Relaxed structures from a DFT study of Ni(EtCp) adsorbed on Al/Ni-terminated NiAl(110)

They can include metastable forms and reference structures, such as a clean host or a free molecule. Learned potentials proposed many of the starting structures, and made any amorphous part.

A slab (Al32C7H9Ni33), relaxed in rev-vdW-DF2 with the first 32 atoms held:
81
Lattice="9.9787 0 0 -3.3262 9.408 0 0 0 25" pbc="T T F"
Ni 0 0 6
Al 2.495 0 6
Ni 4.989 0 6
Al 7.484 0 6
Al -0.832 2.352 6
Ni 1.663 2.352 6
Al 4.158 2.352 6
Ni 6.652 2.352 6
Ni -1.663 4.704 6
Al 0.832 4.704 6
Ni 3.326 4.704 6
Al 5.821 4.704 6
Al -2.495 7.056 6
Ni 0 7.056 6
Al 2.495 7.056 6
Ni 4.989 7.056 6
Al 0.832 1.176 8.037
Ni 3.326 1.176 8.037
Al 5.821 1.176 8.037
Ni 8.316 1.176 8.037
Ni 0 3.528 8.037
Al 2.495 3.528 8.037
Ni 4.989 3.528 8.037
Al 7.484 3.528 8.037
Al -0.832 5.88 8.037
Ni 1.663 5.88 8.037
Al 4.158 5.88 8.037
Ni 6.653 5.88 8.037
Ni -1.663 8.232 8.037
Al 0.832 8.232 8.037
Ni 3.326 8.232 8.037
Al 5.821 8.232 8.037
Ni 4.986 0.024 10.019
Al 7.484 0 10.034
Ni 6.629 2.349 10.022
Al 9.131 2.329 10.021
Ni 1.664 2.365 10.049
Al 2.51 7.078 10.022
Ni 5.012 7.059 10.021
Ni 6.655 9.383 10.018
Al 2.495 0.001 10.059
Al 4.141 2.365 10.052
Ni -1.655 4.705 10.053
Al 0.832 4.705 10.144
Ni 3.316 4.701 10.055
Al 5.82 4.704 10.061
Al -2.478 7.043 10.051
Ni 0 7.047 10.052
Ni 8.283 1.135 11.966
Ni 3.312 1.218 11.98
Ni -0.137 3.342 12.006
Ni 4.949 3.527 11.982
Ni 6.689 5.883 11.981
Ni 1.797 6.073 12.009
Ni -1.654 8.197 11.978
Ni 3.355 8.275 11.966
Al 0.825 1.126 12.132
Al 4.207 5.899 12.15
Al 0.831 8.289 12.145
Al 5.804 1.188 12.172
Al 7.434 3.51 12.154
Al 2.425 3.578 12.249
Al -0.77 5.837 12.237
Al 5.834 8.223 12.173
Ni 0.823 4.707 13.728
H 2.6 1.526 14.838
H 0.049 1.638 15.027
H 2.206 6.629 15.32
H -0.506 6.696 15.329
C 0.115 5.803 15.375
C 1.544 5.769 15.383
H 2.978 4.048 15.546
H -1.396 4.141 15.491
C 1.95 4.4 15.491
C -0.354 4.453 15.465
C 0.776 3.577 15.554
C 2.067 1.39 15.794
C 0.712 2.094 15.785
H 1.939 0.309 15.946
H 2.713 1.772 16.599
H 0.207 1.924 16.754

A slab (Al32C7H9Ni33), relaxed in rev-vdW-DF2 with the first 32 atoms held:
81
Lattice="9.9787 0 0 -3.3262 9.408 0 0 0 25" pbc="T T F"
Ni 0 0 6
Al 2.495 0 6
Ni 4.989 0 6
Al 7.484 0 6
Al -0.832 2.352 6
Ni 1.663 2.352 6
Al 4.158 2.352 6
Ni 6.652 2.352 6
Ni -1.663 4.704 6
Al 0.832 4.704 6
Ni 3.326 4.704 6
Al 5.821 4.704 6
Al -2.495 7.056 6
Ni 0 7.056 6
Al 2.495 7.056 6
Ni 4.989 7.056 6
Al 0.832 1.176 8.037
Ni 3.326 1.176 8.037
Al 5.821 1.176 8.037
Ni 8.316 1.176 8.037
Ni 0 3.528 8.037
Al 2.495 3.528 8.037
Ni 4.989 3.528 8.037
Al 7.484 3.528 8.037
Al -0.832 5.88 8.037
Ni 1.663 5.88 8.037
Al 4.158 5.88 8.037
Ni 6.653 5.88 8.037
Ni -1.663 8.232 8.037
Al 0.832 8.232 8.037
Ni 3.326 8.232 8.037
Al 5.821 8.232 8.037
Al 4.173 2.374 10.022
Ni 6.675 2.355 10.022
Ni 3.322 4.728 10.019
Al 5.82 4.704 10.034
Ni 8.318 4.679 10.018
Al 7.467 7.033 10.02
Ni 0.001 7.069 10.049
Ni 4.966 7.053 10.021
Ni 0.008 0.001 10.053
Al 2.494 0.001 10.144
Al 7.483 0 10.061
Al -0.815 2.339 10.051
Ni 1.663 2.343 10.052
Al 0.831 4.705 10.059
Al 2.478 7.069 10.052
Ni 1.652 9.405 10.055
Ni 8.352 1.179 11.981
Ni 3.459 1.369 12.01
Ni 0.009 3.494 11.978
Ni 5.017 3.571 11.966
Ni 6.62 5.839 11.966
Ni 1.649 5.922 11.98
Ni -1.801 8.045 12.004
Ni 3.286 8.232 11.982
Al 2.494 3.585 12.145
Al -0.839 5.83 12.133
Al 0.893 1.133 12.236
Al 5.869 1.196 12.151
Al 7.497 3.519 12.173
Al 4.141 5.892 12.172
Al 5.77 8.214 12.153
Al 0.762 8.282 12.248
Ni 2.484 -0.001 13.727
H 1.061 6.3 14.839
H -1.491 6.305 15.015
H 1.056 1.923 15.327
H 3.769 1.976 15.333
C 1.716 1.059 15.372
C 3.145 1.088 15.389
H -3.046 8.738 15.473
C -2.018 9.097 15.456
C 0.285 9.146 15.496
C -0.851 8.271 15.55
H 1.327 8.84 15.556
C 0.531 6.143 15.793
C -0.852 6.787 15.778
H 0.45 5.057 15.946
H 1.156 6.553 16.6
H -1.357 6.593 16.742

A slab (Al32C7H9Ni33), relaxed in rev-vdW-DF2 with the first 32 atoms held:
81
Lattice="9.9787 0 0 -3.3262 9.408 0 0 0 25" pbc="T T F"
Ni 0 0 6
Al 2.495 0 6
Ni 4.989 0 6
Al 7.484 0 6
Al -0.832 2.352 6
Ni 1.663 2.352 6
Al 4.158 2.352 6
Ni 6.652 2.352 6
Ni -1.663 4.704 6
Al 0.832 4.704 6
Ni 3.326 4.704 6
Al 5.821 4.704 6
Al -2.495 7.056 6
Ni 0 7.056 6
Al 2.495 7.056 6
Ni 4.989 7.056 6
Al 0.832 1.176 8.037
Ni 3.326 1.176 8.037
Al 5.821 1.176 8.037
Ni 8.316 1.176 8.037
Ni 0 3.528 8.037
Al 2.495 3.528 8.037
Ni 4.989 3.528 8.037
Al 7.484 3.528 8.037
Al -0.832 5.88 8.037
Ni 1.663 5.88 8.037
Al 4.158 5.88 8.037
Ni 6.653 5.88 8.037
Ni -1.663 8.232 8.037
Al 0.832 8.232 8.037
Ni 3.326 8.232 8.037
Al 5.821 8.232 8.037
Al 0.847 4.727 10.021
Ni 3.348 4.708 10.021
Ni 8.314 4.694 10.049
Ni 4.993 7.033 10.021
Ni -0.005 7.081 10.019
Al 2.494 7.056 10.034
Ni 1.638 9.405 10.021
Al 4.141 9.386 10.021
Ni -0.001 0.01 10.052
Al 2.476 0.013 10.051
Ni 1.652 2.35 10.054
Al 4.156 2.352 10.06
Ni 6.661 2.356 10.053
Al 9.146 2.352 10.144
Al 5.836 4.692 10.051
Al -2.496 7.057 10.059
Ni 8.179 0.982 12.007
Ni 3.285 1.174 11.982
Ni 5.024 3.53 11.981
Ni 0.135 3.719 12.008
Ni 6.663 5.843 11.979
Ni 1.691 5.922 11.966
Ni 3.296 8.19 11.966
Ni -1.675 8.27 11.98
Al 5.769 1.157 12.147
Al -0.831 5.932 12.138
Al 5.82 8.177 12.148
Al 0.764 1.222 12.245
Al 2.542 3.547 12.153
Al 7.544 3.484 12.235
Al 4.171 5.87 12.172
Al 0.816 8.242 12.172
Ni 9.135 2.363 13.72
H 7.924 5.365 15.082
H -0.3 5.542 15.22
H 7.95 0.329 15.348
H 0.668 0.611 15.443
C 8.495 1.268 15.396
C -0.062 1.418 15.433
C 7.914 2.575 15.427
H 6.849 2.803 15.432
C 0.228 2.82 15.48
H 1.219 3.268 15.516
C -1.007 3.546 15.484
C -1.173 5.024 15.652
C -1.334 5.42 17.126
H -1.471 6.507 17.223
H 7.77 4.925 17.572
H -0.449 5.131 17.712

A slab (Al32C7H9Ni33), relaxed in rev-vdW-DF2 with the first 32 atoms held:
81
Lattice="9.9787 0 0 -3.3262 9.408 0 0 0 25" pbc="T T F"
Ni 0 0 6
Al 2.495 0 6
Ni 4.989 0 6
Al 7.484 0 6
Al -0.832 2.352 6
Ni 1.663 2.352 6
Al 4.158 2.352 6
Ni 6.652 2.352 6
Ni -1.663 4.704 6
Al 0.832 4.704 6
Ni 3.326 4.704 6
Al 5.821 4.704 6
Al -2.495 7.056 6
Ni 0 7.056 6
Al 2.495 7.056 6
Ni 4.989 7.056 6
Al 0.832 1.176 8.037
Ni 3.326 1.176 8.037
Al 5.821 1.176 8.037
Ni 8.316 1.176 8.037
Ni 0 3.528 8.037
Al 2.495 3.528 8.037
Ni 4.989 3.528 8.037
Al 7.484 3.528 8.037
Al -0.832 5.88 8.037
Ni 1.663 5.88 8.037
Al 4.158 5.88 8.037
Ni 6.653 5.88 8.037
Ni -1.663 8.232 8.037
Al 0.832 8.232 8.037
Ni 3.326 8.232 8.037
Al 5.821 8.232 8.037
Al 4.174 2.374 10.019
Ni 6.676 2.357 10.02
Ni 3.322 4.727 10.021
Al 5.821 4.705 10.034
Ni 8.32 4.681 10.02
Al 7.469 7.035 10.024
Ni 4.965 7.052 10.021
Ni 1.653 9.403 10.048
Ni 0.01 0.004 10.054
Al 2.494 0 10.143
Al 7.485 0 10.059
Al -0.814 2.34 10.052
Ni 1.664 2.342 10.053
Al 0.831 4.704 10.06
Ni 0.001 7.067 10.055
Al 2.478 7.067 10.052
Ni 8.353 1.178 11.981
Ni 3.458 1.366 12.004
Ni 0.01 3.491 11.981
Ni 5.018 3.569 11.964
Ni 6.623 5.838 11.967
Ni 1.651 5.916 11.982
Ni -1.795 8.046 12.009
Ni 3.288 8.229 11.98
Al 5.868 1.191 12.134
Al 2.493 3.579 12.15
Al -0.833 5.827 12.146
Al 5.771 8.213 12.146
Al 0.895 1.133 12.246
Al 7.498 3.518 12.17
Al 4.143 5.89 12.172
Al 0.77 8.279 12.246
Ni 2.502 0.008 13.727
H 4.719 2.899 14.816
H 5.658 0.53 14.995
H -2.061 7.372 15.29
C 1.274 0.208 15.416
H 0.216 0.462 15.403
H 0.636 7.595 15.45
C -1.499 8.299 15.366
C -0.075 8.42 15.432
C 3.591 0.405 15.539
C 2.362 1.137 15.514
H 2.265 2.218 15.574
C 4.973 0.948 15.758
C 5.067 2.471 15.77
H 6.108 2.793 15.918
H 4.462 2.904 16.581
H 5.343 0.55 16.721

A slab (Al32C7H9Ni33), relaxed in rev-vdW-DF2 with the first 32 atoms held:
81
Lattice="9.9787 0 0 -3.3262 9.408 0 0 0 25" pbc="T T F"
Ni 0 0 6
Al 2.495 0 6
Ni 4.989 0 6
Al 7.484 0 6
Al -0.832 2.352 6
Ni 1.663 2.352 6
Al 4.158 2.352 6
Ni 6.652 2.352 6
Ni -1.663 4.704 6
Al 0.832 4.704 6
Ni 3.326 4.704 6
Al 5.821 4.704 6
Al -2.495 7.056 6
Ni 0 7.056 6
Al 2.495 7.056 6
Ni 4.989 7.056 6
Al 0.832 1.176 8.037
Ni 3.326 1.176 8.037
Al 5.821 1.176 8.037
Ni 8.316 1.176 8.037
Ni 0 3.528 8.037
Al 2.495 3.528 8.037
Ni 4.989 3.528 8.037
Al 7.484 3.528 8.037
Al -0.832 5.88 8.037
Ni 1.663 5.88 8.037
Al 4.158 5.88 8.037
Ni 6.653 5.88 8.037
Ni -1.663 8.232 8.037
Al 0.832 8.232 8.037
Ni 3.326 8.232 8.037
Al 5.821 8.232 8.037
Al -0.816 2.374 10.022
Ni 1.686 2.355 10.021
Ni -1.667 4.728 10.019
Al 0.831 4.704 10.034
Ni 3.329 4.679 10.018
Al 2.479 7.033 10.021
Ni -0.023 7.053 10.021
Ni 4.99 7.068 10.049
Al 2.494 0 10.06
Ni 4.999 0.001 10.053
Al 7.484 0.001 10.144
Al 4.174 2.339 10.051
Ni 6.653 2.343 10.053
Al 5.821 4.705 10.059
Al 7.468 7.069 10.052
Ni 6.643 9.405 10.054
Ni 3.364 1.179 11.981
Ni 8.449 1.369 12.009
Ni 4.999 3.493 11.979
Ni 0.029 3.571 11.966
Ni 1.631 5.839 11.966
Ni 6.639 5.921 11.98
Ni 3.189 8.045 12.006
Ni -1.702 8.232 11.981
Al 7.484 3.585 12.145
Al 4.152 5.83 12.135
Al 5.884 1.132 12.238
Al 0.881 1.196 12.151
Al 2.508 3.519 12.173
Al -0.847 5.892 12.171
Al 0.781 8.214 12.153
Al 5.753 8.282 12.245
Ni 4.153 9.406 13.726
H 6.185 6.378 14.82
H 3.638 6.278 15.026
H 5.979 1.862 15.333
H 8.689 2.028 15.325
C 6.675 1.026 15.374
C 8.102 1.115 15.385
C 4.2 8.272 15.55
H 1.987 8.646 15.481
H 6.353 8.932 15.544
C 2.999 9.048 15.459
C 5.299 9.195 15.49
C 5.674 6.205 15.782
C 4.264 6.79 15.781
H 5.642 5.117 15.943
H 6.291 6.646 16.579
H 3.779 6.577 16.75
